Relaxed surfaces of ZnLi2F4 (Fd-3m)

Miller indices refer to the conventional cell with roughly a = 8.4 Å. A slab's termination, or an adsorbate's site, needn't be the most stable one. Unless it was free, the lattice is the bulk crystal's, which may come from another functional.

A (310) slab (64 F, 32 Li and 16 Zn atoms), relaxed in r2SCAN:
112
Lattice="8.2686 0 0 0 13.0738 0 0 0 24.6028" pbc="T T F"
F 2.387 2.897 7.129
F 6.091 2.853 7.132
Li 4.223 2.961 7.247
F 4.167 4.82 7.611
F 8.058 11.041 7.601
Li 6.453 4.587 7.803
F 4.401 11.019 7.757
Li 6.232 11.118 7.787
Zn 2.046 4.6 7.905
F 0.089 4.81 7.866
F 2.244 6.528 8.22
F 6.071 12.977 8.256
F 2.249 0.03 8.42
F 6.229 6.378 8.449
Li 4.077 12.682 8.357
Zn 6.696 1.646 8.467
Zn 4.265 6.508 8.634
Li 8.135 6.544 8.587
Li 2.101 1.864 8.822
Zn 1.032 11.688 8.811
F 4.221 1.989 8.886
F 0.193 8.282 8.989
F 0.166 2.07 9.068
F 4.027 8.347 9.122
Li 2.065 8.425 9.143
Li 4.179 10.269 9.425
F 2.133 10.305 9.619
F 6.191 10.47 9.646
F 2.041 3.856 9.723
F 6.343 3.941 9.655
Li 0.08 3.924 9.833
F 4.293 12.32 10.224
Zn 7.302 9.07 10.255
Li 6.244 12.322 10.257
F 8.244 12.471 10.282
Zn 4.985 2.817 10.436
F 8.223 5.807 10.383
F 4.327 5.882 10.494
Li 6.275 5.872 10.517
F 6.299 1.357 10.592
Li 0.132 1.278 10.892
F 2.096 1.457 10.968
F 2.178 7.884 11.003
F 6.2 7.739 11.085
Li 4.187 7.854 11.115
F 4.095 9.749 11.512
Zn 3.174 13.069 11.534
Li 2.097 3.355 11.554
Li 2.118 9.819 11.559
F 0.137 3.209 11.651
F 0.109 9.833 11.661
Zn 1.101 6.517 11.759
F 4.02 3.331 11.916
Li 0.02 11.718 12.178
F 6.3 11.9 12.162
F 6.165 5.268 12.347
F 2.03 11.728 12.256
F 2.165 5.096 12.441
Li 4.154 5.277 12.425
F 8.154 0.592 12.687
Zn 5.235 10.479 12.844
F 4.243 7.163 12.942
Li 6.232 0.567 13.049
F 4.271 0.713 12.952
Li 6.252 7.177 13.043
Zn 7.309 3.926 13.069
F 8.229 7.247 13.091
Li 0.052 9.142 13.487
F 2.066 9.257 13.518
F 6.23 2.466 13.635
F 6.312 9.112 13.599
Li 4.266 2.644 13.71
F 2.165 2.565 14.011
F 0.192 11.114 14.109
Li 2.141 11.124 14.086
Zn 0.85 1.106 14.167
F 4.089 11.189 14.22
F 4.109 4.525 14.32
Li 2.11 4.674 14.346
Zn 3.167 7.925 14.348
F 0.159 4.676 14.379
Li 4.214 13.072 14.769
F 6.176 0.066 14.88
F 2.209 13.055 14.948
F 2.057 6.526 14.957
F 6.267 6.691 14.984
Li 0.044 6.727 15.177
F 4.3 1.852 15.535
Li 6.199 8.571 15.46
F 8.161 8.649 15.481
F 4.327 8.714 15.613
F 0.087 1.933 15.717
Li 6.235 2.058 15.781
Zn 5.167 5.308 15.792
Zn 0.131 10.488 15.969
Li 4 10.452 16.016
Zn 2.562 2.276 16.136
F 6.384 3.892 16.183
Li 8.212 4.313 16.246
F 2.095 10.618 16.154
F 1.937 4.018 16.347
F 6.378 10.468 16.383
F 4.223 12.186 16.737
Zn 6.181 12.396 16.697
Li 2.098 5.878 16.816
F 0.266 5.977 16.846
Li 2.319 12.409 16.8
F 3.924 5.955 17.002
F 0.032 12.176 16.992
Li 0.089 0.961 17.356
F 6.521 1.025 17.474
F 1.957 1.069 17.471

A (100) slab (24 F, 12 Li and 6 Zn atoms), relaxed in r2SCAN:
42
Lattice="5.8468 0 0 0 5.8468 0 0 0 26.5953" pbc="T T F"
F 0.01 0.059 6.969
F 2.913 0.059 6.969
Li 1.462 0.93 7.172
Zn 4.385 0.005 8.079
F 1.462 1.591 8.988
F 4.385 1.617 9.206
F 1.462 4.22 9.22
F 4.385 4.296 9.24
Li 0.002 2.984 9.312
Li 2.922 2.984 9.312
Zn 1.462 0.028 10.126
Li 4.385 1.458 11.219
F 3.027 2.929 11.222
F 5.743 2.929 11.222
Li 4.385 4.438 11.233
F 3.002 0.041 11.268
F 5.768 0.041 11.268
Zn 1.462 2.946 12.309
F 4.385 1.374 13.219
F 4.385 4.519 13.219
Li 0 0.03 13.298
Li 2.923 0.03 13.298
F 1.462 1.374 13.377
F 1.462 4.519 13.377
Zn 4.385 2.946 14.287
F 0.078 0.041 15.327
F 2.845 0.041 15.327
Li 1.462 1.458 15.376
F 0.103 2.929 15.374
F 2.82 2.929 15.374
Li 1.462 4.438 15.362
Zn 4.385 0.028 16.469
Li 2.925 2.984 17.283
Li 5.845 2.984 17.283
F 1.462 1.617 17.389
F 4.385 4.22 17.375
F 1.462 4.296 17.355
F 4.385 1.591 17.607
Zn 1.462 0.005 18.516
Li 4.385 0.93 19.423
F 2.934 0.059 19.626
F 5.836 0.059 19.626

A (110) slab (32 F, 16 Li and 8 Zn atoms), relaxed in r2SCAN:
56
Lattice="5.8468 0 0 0 8.2686 0 0 0 25.7536" pbc="T T F"
Li 4.385 2.451 7.034
F 3.078 3.681 7.322
F 5.692 3.681 7.322
F 1.462 1.195 8.032
F 4.385 1.089 8.109
Zn 1.462 3.075 8.19
Zn 4.385 4.952 8.391
F 2.952 6.218 8.513
F 5.818 6.218 8.513
Li 2.941 8.119 8.696
Li 5.83 8.119 8.696
Li 1.462 5.943 9.793
F 4.385 3.7 9.905
F 1.462 3.925 9.891
Li 4.385 1.735 10.042
F 1.462 7.864 10.006
F 4.385 8.081 10.118
Li 0.013 3.823 11.315
Li 2.91 3.823 11.315
F 2.996 1.842 11.371
F 5.775 1.842 11.371
F 0.1 5.768 11.44
F 2.823 5.768 11.44
Zn 1.462 0.718 11.531
Zn 4.385 6.836 11.527
F 4.385 3.738 12.696
F 1.462 3.846 12.696
Li 4.385 1.73 12.9
Li 1.462 5.865 12.854
F 1.462 7.872 13.057
F 4.385 7.98 13.058
Zn 1.462 2.701 14.226
Zn 4.385 4.853 14.223
F 3.023 1.634 14.313
F 5.747 1.634 14.313
F 0.072 5.976 14.383
F 2.851 5.976 14.383
Li 2.937 7.958 14.438
Li 5.833 7.958 14.438
F 1.462 3.947 15.635
F 4.385 3.73 15.748
Li 1.462 5.869 15.711
F 1.462 7.834 15.849
F 4.385 8.06 15.862
Li 4.385 1.808 15.96
Li 0.017 3.984 17.058
Li 2.906 3.984 17.058
F 0.029 2.083 17.24
F 2.895 2.083 17.24
Zn 1.462 0.817 17.363
F 1.462 5.224 17.645
Zn 4.385 7.209 17.564
F 4.385 5.329 17.721
F 0.155 7.815 18.431
F 2.769 7.815 18.431
Li 1.462 6.585 18.72

A (210) slab (48 F, 24 Li and 12 Zn atoms), relaxed in r2SCAN with the first 34 atoms held:
84
Lattice="8.2686 0 0 -4.1343 9.2446 0 0 0 25.3312" pbc="T T F"
F 0.066 8.29 10.728
F 2.001 3.609 10.846
Li 0 3.698 10.817
F 6.268 3.787 10.787
Li 2.067 8.32 10.817
F 4.068 8.35 10.906
Zn 5.168 2.311 11.279
Li 0 0.924 11.741
F 2.001 1.013 11.712
Li -2.067 5.547 11.741
F -0.066 5.517 11.652
F 6.268 0.836 11.771
F 4.201 5.576 11.83
Zn -1.034 8.782 12.203
F 0.066 2.744 12.577
F 2.133 7.485 12.636
Li 2.067 2.773 12.666
F -2.133 7.307 12.695
Li 4.134 7.396 12.666
F 4.068 2.803 12.754
Zn 1.034 6.009 13.128
F 4.068 9.215 13.501
Li 6.201 0 13.59
F 2.133 4.533 13.62
Li 4.134 4.622 13.59
F 6.135 4.711 13.56
F 4.201 0.03 13.679
Zn -1.034 3.236 14.052
F 4.201 6.442 14.426
Li 4.134 1.849 14.515
F 6.135 1.76 14.544
F 2.133 1.938 14.485
Li -2.067 6.471 14.515
F -0.066 6.501 14.603
F 1.709 5.403 6.93
F 0.089 2.209 7.005
Li 1.474 0.974 7.5
Zn 0.93 3.875 7.604
Li 1.602 6.957 7.886
F 4.249 8.869 7.876
F 2.394 2.616 7.957
F 5.972 2.844 8.088
F -0.063 7.482 8.156
Li 4.167 2.969 8.316
Zn 7.181 1.363 8.411
F 4.226 4.688 8.92
F 6.001 0.009 8.99
F 2.299 0.194 8.992
Li 6.148 4.55 9.039
F -0.157 4.596 9.022
Li 0.012 9.081 9.042
Zn -3.096 8.018 9.366
Li -0.126 6.51 9.745
F 4.056 1.855 9.832
F -2.136 6.449 9.836
F 2.004 6.568 9.75
F 0.117 1.866 9.885
Li 2.134 1.859 9.965
Zn 3.077 5.126 10.364
Zn 1.116 0.407 14.913
F 4.096 3.62 15.416
Li 2.118 3.748 15.519
F 0.044 3.813 15.507
F -2.006 8.172 15.503
F 2.064 8.401 15.473
Li 0.065 8.259 15.638
Zn 3.175 6.905 15.991
Li 6.203 0.927 16.234
F 4.273 0.902 16.33
F 2.047 5.448 16.348
Li 0.173 5.681 16.317
F -0.049 0.78 16.434
F -2.11 5.448 16.589
Li 0.006 2.623 16.903
Zn 5.196 3.871 16.984
F 1.756 2.716 17.157
F -0.115 7.241 17.181
F 6.524 2.505 17.266
Li -1.908 7.282 17.262
F 4.331 7.402 17.439
Zn 3.156 1.573 17.752
Li -3.685 9.089 17.927
F 2.152 0.087 18.352
F 4.165 3.072 18.398
